Relaxed structures: P6/mmm VB2(10-12) on P-421m BaS3(001)

5 cells of VB2(10-12) on 2 of BaS3(001), with [4-2-2-3] along [100]; the film is strained by +2.9% and +2.7% in the plane and −0.6% along its normal. The learned potential PET-MAD placed the film on the substrate, for up to three pairs of terminations. DFT then relaxed up to 6 Å on each side of the interface, with the rest of the substrate held and the rest of the film rigid, and the same atoms of each slab alone.

The interface (80 B, 20 Ba, 60 S and 40 V atoms), relaxed in r2SCAN+rVV10:
200
Lattice="6.8689 0 0 0 13.7377 0 0 0 44.8" pbc="T T F"
S 5.651 2.229 6.747
S 5.651 9.098 6.747
S 1.2 4.654 6.76
S 1.2 11.523 6.76
S 6.857 3.437 7.924
S 6.857 10.306 7.924
Ba 6.864 0.014 8.615
Ba 3.431 3.442 8.613
Ba 6.864 6.883 8.615
Ba 3.431 10.311 8.613
S 3.437 0.001 9.484
S 3.437 6.87 9.484
S 2.197 1.24 10.586
S 4.675 5.627 10.582
S 2.197 8.108 10.586
S 4.675 12.496 10.582
S 5.623 2.189 10.849
S 1.236 4.675 10.845
S 5.623 9.058 10.849
S 1.236 11.544 10.845
S 6.867 3.432 11.963
S 6.867 10.301 11.963
Ba 0 0 12.824
Ba 3.434 3.434 12.824
Ba 0 6.869 12.824
Ba 3.434 10.303 12.824
S 3.434 0 13.688
S 3.434 6.869 13.688
S 2.204 1.231 14.81
S 4.665 5.638 14.81
S 2.204 8.1 14.81
S 4.665 12.507 14.81
S 5.638 2.204 15.001
S 1.231 4.665 15.001
S 5.638 9.072 15.001
S 1.231 11.534 15.001
S 0 3.434 16.124
S 0 10.303 16.124
Ba 0 0 16.988
Ba 3.434 3.434 16.988
Ba 0 6.869 16.988
Ba 3.434 10.303 16.988
S 3.434 0 17.851
S 3.434 6.869 17.851
S 2.204 1.231 18.974
S 4.665 5.638 18.974
S 2.204 8.1 18.974
S 4.665 12.507 18.974
S 5.638 2.204 19.165
S 1.231 4.665 19.165
S 5.638 9.072 19.165
S 1.231 11.534 19.165
S 0 3.434 20.288
S 0 10.303 20.288
Ba 0 0 21.151
Ba 3.434 3.434 21.151
Ba 0 6.869 21.151
Ba 3.434 10.303 21.151
S 3.398 0.036 22.004
S 3.445 6.86 22.112
S 1.196 11.555 23.141
S 4.608 12.5 23.108
S 2.23 1.238 23.226
S 4.71 5.609 23.186
S 2.18 8.085 23.226
S 5.61 2.169 23.28
S 5.605 9.098 23.302
S 1.267 4.607 23.466
S 6.83 10.387 24.351
S 0.003 3.311 24.484
Ba 6.791 13.652 25.049
Ba 3.19 10.533 25.304
Ba 3.613 3.407 25.471
Ba 0.133 6.831 25.591
S 3.417 6.288 26.623
S 5.196 9.066 26.737
S 0.845 4.325 27.404
S 4.844 12.481 27.359
S 6.196 1.615 27.452
S 1.874 8.874 27.743
V 4.167 7.722 28.437
V 1.296 2.32 28.534
V 2.778 5.09 28.509
V 5.485 10.519 28.501
V 6.761 13.309 28.547
B 3.256 1.344 28.841
B 0.52 9.577 28.828
B 1.879 12.303 28.833
B 4.681 4.085 28.905
B 6.11 6.817 28.928
B 1.99 0.242 29.015
B 3.379 3.015 29.078
B 4.815 5.75 29.177
B 0.576 11.271 29.17
B 6.107 8.482 29.273
V 3.971 12.986 29.643
V 5.354 2.02 29.669
V 6.801 4.758 29.672
V 1.259 7.519 29.747
V 2.57 10.245 29.734
B 0.594 0.955 30.122
B 1.989 3.701 30.13
B 3.347 6.46 30.093
B 4.687 9.216 30.079
B 6.074 11.948 30.137
B 0.578 2.684 30.499
B 1.959 5.439 30.501
B 3.344 8.17 30.51
B 4.666 10.933 30.488
B 6.056 13.681 30.494
V 2.647 1.658 30.998
V 4.016 4.402 31.015
V 5.398 7.157 31.017
V 6.746 9.905 31.011
V 1.266 12.621 31
B 4.683 0.628 31.351
B 6.072 3.372 31.359
B 0.583 6.104 31.379
B 1.953 8.869 31.373
B 3.315 11.63 31.361
B 4.698 2.341 31.806
B 6.082 5.082 31.815
B 0.589 7.831 31.815
B 1.947 10.583 31.804
B 3.318 13.336 31.795
V 6.76 1.311 32.239
V 1.275 4.048 32.244
V 2.657 6.797 32.238
V 4.016 9.548 32.24
V 5.381 12.302 32.244
B 1.963 0.271 32.685
B 3.339 3.016 32.69
B 4.717 5.763 32.693
B 6.089 8.517 32.689
B 0.589 11.262 32.69
B 1.97 1.986 33.096
B 3.345 4.735 33.102
B 4.72 7.481 33.11
B 6.091 10.229 33.103
B 0.595 12.977 33.098
V 4.027 0.956 33.536
V 5.401 3.704 33.536
V 6.774 6.451 33.536
V 1.279 9.199 33.536
V 2.653 11.946 33.536
B 0.611 2.663 33.965
B 1.985 5.411 33.965
B 3.359 8.158 33.965
B 4.732 10.906 33.965
B 6.106 13.653 33.965
B 6.114 1.629 34.386
B 0.619 4.377 34.386
B 1.993 7.124 34.386
B 3.366 9.872 34.386
B 4.74 12.619 34.386
V 1.296 0.603 34.818
V 2.67 3.351 34.818
V 4.044 6.098 34.818
V 5.418 8.846 34.818
V 6.791 11.594 34.818
B 4.736 2.318 35.231
B 6.109 5.065 35.231
B 0.614 7.813 35.231
B 1.988 10.56 35.231
B 3.362 13.308 35.231
B 3.35 1.293 35.669
B 4.724 4.041 35.669
B 6.098 6.788 35.669
B 0.603 9.536 35.669
B 1.976 12.284 35.669
V 5.453 0.242 36.064
V 6.827 2.99 36.064
V 1.332 5.737 36.064
V 2.706 8.485 36.064
V 4.08 11.232 36.064
B 2.006 1.965 36.675
B 3.379 4.712 36.675
B 4.753 7.46 36.675
B 6.127 10.207 36.675
B 0.632 12.955 36.675
B 0.652 0.923 37.117
B 2.026 3.671 37.117
B 3.399 6.418 37.117
B 4.773 9.166 37.117
B 6.147 11.913 37.117
V 4.165 2.601 37.285
V 5.538 5.348 37.285
V 0.043 8.096 37.285
V 1.417 10.843 37.285
V 2.791 13.591 37.285
B 6.086 1.642 37.828
B 0.591 4.389 37.828
B 1.965 7.137 37.828
B 3.339 9.884 37.828
B 4.712 12.632 37.828
B 4.666 0.634 38.049
B 6.039 3.382 38.049
B 0.544 6.129 38.049
B 1.918 8.877 38.049
B 3.292 11.624 38.049

The strained slab of P6/mmm VB2(10-12) alone (80 B and 40 V atoms), relaxed in r2SCAN+rVV10:
120
Lattice="6.8689 0 0 0 13.7377 0 0 0 23.04" pbc="T T F"
V 1.415 2.256 6.789
V 2.789 5.003 6.789
V 4.162 7.751 6.789
V 5.536 10.498 6.789
V 0.041 13.246 6.789
B 3.373 1.28 7.077
B 4.747 4.027 7.077
B 6.121 6.775 7.077
B 0.626 9.523 7.077
B 2 12.27 7.077
B 2.066 0.216 7.202
B 3.44 2.963 7.202
B 4.814 5.711 7.203
B 6.188 8.458 7.202
B 0.692 11.206 7.203
V 5.369 2.003 7.965
V 6.742 4.751 7.965
V 1.247 7.498 7.965
V 2.621 10.246 7.965
V 3.995 12.993 7.965
B 0.588 0.955 8.264
B 1.962 3.703 8.264
B 3.336 6.45 8.264
B 4.709 9.198 8.264
B 6.083 11.945 8.264
B 0.581 2.675 8.717
B 1.954 5.423 8.717
B 3.328 8.17 8.717
B 4.702 10.918 8.717
B 6.076 13.665 8.717
V 2.648 1.647 9.23
V 4.022 4.395 9.23
V 5.396 7.142 9.23
V 6.769 9.89 9.23
V 1.274 12.638 9.23
B 4.711 0.614 9.595
B 6.085 3.361 9.595
B 0.59 6.109 9.595
B 1.963 8.857 9.595
B 3.337 11.604 9.595
B 4.708 2.332 10.018
B 6.081 5.079 10.019
B 0.586 7.827 10.018
B 1.96 10.574 10.019
B 3.334 13.322 10.018
V 6.785 1.291 10.457
V 1.289 4.039 10.457
V 2.663 6.786 10.457
V 4.037 9.534 10.457
V 5.411 12.281 10.457
B 1.978 0.264 10.896
B 3.351 3.011 10.896
B 4.725 5.759 10.896
B 6.099 8.506 10.896
B 0.604 11.254 10.896
B 1.987 1.974 11.316
B 3.36 4.722 11.316
B 4.734 7.469 11.316
B 6.108 10.217 11.316
B 0.613 12.964 11.316
V 4.045 0.944 11.752
V 5.419 3.692 11.752
V 6.793 6.439 11.752
V 1.298 9.187 11.752
V 2.672 11.934 11.752
B 0.63 2.651 12.181
B 2.004 5.399 12.181
B 3.377 8.146 12.181
B 4.751 10.894 12.181
B 6.125 13.641 12.181
B 6.133 1.617 12.602
B 0.638 4.365 12.602
B 2.011 7.112 12.602
B 3.385 9.86 12.602
B 4.759 12.607 12.602
V 1.315 0.592 13.034
V 2.689 3.339 13.034
V 4.063 6.087 13.034
V 5.437 8.834 13.034
V 6.81 11.582 13.034
B 4.754 2.306 13.447
B 6.128 5.053 13.447
B 0.633 7.801 13.447
B 2.007 10.549 13.447
B 3.381 13.296 13.447
B 3.369 1.282 13.885
B 4.743 4.029 13.885
B 6.116 6.777 13.885
B 0.621 9.524 13.885
B 1.995 12.272 13.885
V 5.472 0.23 14.28
V 6.846 2.978 14.28
V 1.351 5.725 14.28
V 2.725 8.473 14.28
V 4.098 11.221 14.28
B 2.024 1.953 14.891
B 3.398 4.7 14.891
B 4.772 7.448 14.891
B 6.146 10.195 14.891
B 0.65 12.943 14.891
B 0.671 0.911 15.333
B 2.044 3.659 15.333
B 3.418 6.406 15.333
B 4.792 9.154 15.333
B 6.166 11.901 15.333
V 4.184 2.589 15.501
V 5.557 5.336 15.501
V 0.062 8.084 15.501
V 1.436 10.831 15.501
V 2.81 13.579 15.501
B 6.105 1.63 16.044
B 0.61 4.377 16.044
B 1.984 7.125 16.044
B 3.357 9.873 16.044
B 4.731 12.62 16.044
B 4.684 0.622 16.265
B 6.058 3.37 16.265
B 0.563 6.117 16.265
B 1.937 8.865 16.265
B 3.311 11.613 16.265
